Relaxed crystal structures

Lu2HgSiO6 (P42/nnm), relaxed in r2SCAN+rVV10:
{"group": "P4_2/nnm", "origin": 2, "cell": {"a": 4.521, "c": 11.992}, "sites": [["Lu", "4d", 0.25, 0.25, 0], ["Hg", "2a", 0.25, 0.75, 0.25], ["Si", "2b", 0.75, 0.25, 0.25], ["O", "4g", 0.75, 0.25, 0.5254], ["O", "8m", 0.0541, 0.9459, 0.6629]]}

Lu2HgSiO6 (C2/c), relaxed in r2SCAN+rVV10:
{"group": "C2/c", "cell": {"a": 11.395, "b": 7.832, "c": 6.421, "beta": 111.91}, "sites": [["Lu", "8f", 0.2721, 0.5926, 0.2006], ["Si", "4e", 0.5, 0.3078, 0.25], ["Hg", "4e", 0.5, 0.8948, 0.25], ["O", "8f", 0.3919, 0.4284, 0.0656], ["O", "8f", 0.4194, 0.1858, 0.352], ["O", "8f", 0.3055, 0.8679, 0.1827]]}

Lu2HgSiO6 (P-1), relaxed in r2SCAN+rVV10:
{"group": "P-1", "cell": {"a": 6.976, "b": 7.013, "c": 5.592, "alpha": 92.09, "beta": 75.83, "gamma": 76.51}, "sites": [["Lu", "2i", 0.2479, 0.0664, 0.9454], ["Lu", "2i", 0.2437, 0.5743, 0.9421], ["Hg", "1b", 0, 0, 0.5], ["Hg", "1g", 0, 0.5, 0.5], ["Si", "2i", 0.4496, 0.7586, 0.3822], ["O", "2i", 0.0569, 0.8673, 0.1534], ["O", "2i", 0.0748, 0.3621, 0.1543], ["O", "2i", 0.4109, 0.9548, 0.2309], ["O", "2i", 0.4053, 0.5745, 0.2359], ["O", "2i", 0.3209, 0.7957, 0.6726], ["O", "2i", 0.6984, 0.6998, 0.3213]]}

Lu2HgSiO6 (P-1), relaxed in r2SCAN+rVV10:
{"group": "P-1", "cell": {"a": 7.011, "b": 7.012, "c": 5.634, "alpha": 92.03, "beta": 74.17, "gamma": 105.42}, "sites": [["Lu", "2i", 0.2436, 0.9374, 0.9453], ["Lu", "2i", 0.2485, 0.4496, 0.9408], ["Hg", "2i", 0.028, 0.2507, 0.5001], ["Si", "2i", 0.4436, 0.7359, 0.3815], ["O", "2i", 0.0532, 0.6456, 0.1537], ["O", "2i", 0.079, 0.1509, 0.154], ["O", "2i", 0.408, 0.9107, 0.2264], ["O", "2i", 0.4022, 0.5272, 0.2398], ["O", "2i", 0.318, 0.7087, 0.6721], ["O", "2i", 0.6947, 0.8012, 0.3203]]}

Lu2HgSiO6 (P-1), relaxed in r2SCAN+rVV10:
{"group": "P-1", "cell": {"a": 7.015, "b": 6.988, "c": 6.478, "alpha": 60.1, "beta": 85.1, "gamma": 105.71}, "sites": [["Lu", "2i", 0.241, 0.7274, 0.9334], ["Lu", "2i", 0.2498, 0.2143, 0.9567], ["Hg", "2i", 0.033, 0.2623, 0.499], ["Si", "2i", 0.4395, 0.7872, 0.3872], ["O", "2i", 0.0502, 0.8167, 0.1519], ["O", "2i", 0.0783, 0.3273, 0.1539], ["O", "2i", 0.4013, 0.0387, 0.2522], ["O", "2i", 0.3941, 0.654, 0.2374], ["O", "2i", 0.3222, 0.6114, 0.6795], ["O", "2i", 0.6921, 0.8853, 0.3169]]}

Lu2HgSiO6 (P21/c), relaxed in r2SCAN+rVV10:
{"group": "P2_1/c", "cell": {"a": 5.607, "b": 7.012, "c": 13.537, "beta": 105.83}, "sites": [["Lu", "4e", 0.0584, 0.8739, 0.1212], ["Lu", "4e", 0.0552, 0.3844, 0.1241], ["Hg", "4e", 0.4985, 0.2429, 0.014], ["Si", "4e", 0.6181, 0.6263, 0.2216], ["O", "4e", 0.8442, 0.6296, 0.0262], ["O", "4e", 0.8414, 0.1261, 0.0389], ["O", "4e", 0.7708, 0.8158, 0.2028], ["O", "4e", 0.7607, 0.4327, 0.2019], ["O", "4e", 0.3261, 0.6283, 0.1594], ["O", "4e", 0.6807, 0.6257, 0.347]]}

Lu2HgSiO6 (P21/c), relaxed in r2SCAN+rVV10:
{"group": "P2_1/c", "cell": {"a": 6.673, "b": 10.884, "c": 7.354, "beta": 105.85}, "sites": [["Lu", "4e", 0.2475, 0.9794, 0.9438], ["Lu", "4e", 0.2362, 0.9797, 0.428], ["Hg", "4e", 0.1106, 0.2418, 0.1567], ["Si", "4e", 0.588, 0.2028, 0.2751], ["O", "4e", 0.0936, 0.0597, 0.1451], ["O", "4e", 0.1219, 0.0786, 0.6632], ["O", "4e", 0.4747, 0.1277, 0.4182], ["O", "4e", 0.4737, 0.1319, 0.0728], ["O", "4e", 0.8202, 0.142, 0.3334], ["O", "4e", 0.6431, 0.3506, 0.2872]]}

HgSc2SiO6 (C2/c), relaxed in r2SCAN+rVV10:
{"group": "C2/c", "cell": {"a": 11.329, "b": 7.511, "c": 6.08, "beta": 111.06}, "sites": [["Sc", "8f", 0.2687, 0.5927, 0.1933], ["Si", "4e", 0.5, 0.3156, 0.25], ["Hg", "4e", 0.5, 0.891, 0.25], ["O", "8f", 0.3906, 0.4382, 0.0568], ["O", "8f", 0.4156, 0.1837, 0.3477], ["O", "8f", 0.3016, 0.8636, 0.1889]]}

HgSc2SiO6 (P-1), relaxed in r2SCAN+rVV10:
{"group": "P-1", "cell": {"a": 6.772, "b": 6.654, "c": 5.59, "alpha": 91.91, "beta": 73.99, "gamma": 105.02}, "sites": [["Sc", "2i", 0.2438, 0.9354, 0.9465], ["Sc", "2i", 0.2442, 0.4452, 0.9446], ["Hg", "2i", 0.0335, 0.2494, 0.4994], ["Si", "2i", 0.4383, 0.7363, 0.3801], ["O", "2i", 0.0553, 0.6466, 0.1456], ["O", "2i", 0.0822, 0.1489, 0.1473], ["O", "2i", 0.4041, 0.9223, 0.2243], ["O", "2i", 0.3989, 0.5203, 0.2316], ["O", "2i", 0.3126, 0.7048, 0.6749], ["O", "2i", 0.6978, 0.8042, 0.3125]]}

Lu2HgSiO6 (P-1), relaxed in r2SCAN+rVV10:
{"group": "P-1", "cell": {"a": 6.02, "b": 6.374, "c": 8.158, "alpha": 102.55, "beta": 100.61, "gamma": 116.48}, "sites": [["Lu", "2i", 0.0912, 0.3226, 0.1214], ["Lu", "2i", 0.3078, 0.5623, 0.6124], ["Hg", "2i", 0.1769, 0.9289, 0.3719], ["Si", "2i", 0.4462, 0.1856, 0.8602], ["O", "2i", 0.0852, 0.5805, 0.3606], ["O", "2i", 0.2172, 0.1024, 0.9537], ["O", "2i", 0.2484, 0.6592, 0.0104], ["O", "2i", 0.2659, 0.2725, 0.3738], ["O", "2i", 0.386, 0.9335, 0.7137], ["O", "2i", 0.4478, 0.3884, 0.767]]}

HgSc2SiO6 (P-1), relaxed in r2SCAN+rVV10:
{"group": "P-1", "cell": {"a": 5.766, "b": 6.157, "c": 8.045, "alpha": 103.22, "beta": 101.58, "gamma": 114.34}, "sites": [["Sc", "2i", 0.1004, 0.3303, 0.1249], ["Sc", "2i", 0.305, 0.5602, 0.602], ["Hg", "2i", 0.1678, 0.9255, 0.366], ["Si", "2i", 0.4428, 0.1835, 0.8557], ["O", "2i", 0.0675, 0.5684, 0.3565], ["O", "2i", 0.2102, 0.1086, 0.9514], ["O", "2i", 0.2386, 0.6658, 0.0199], ["O", "2i", 0.2748, 0.2809, 0.3712], ["O", "2i", 0.375, 0.9211, 0.7058], ["O", "2i", 0.4455, 0.3945, 0.7623]]}
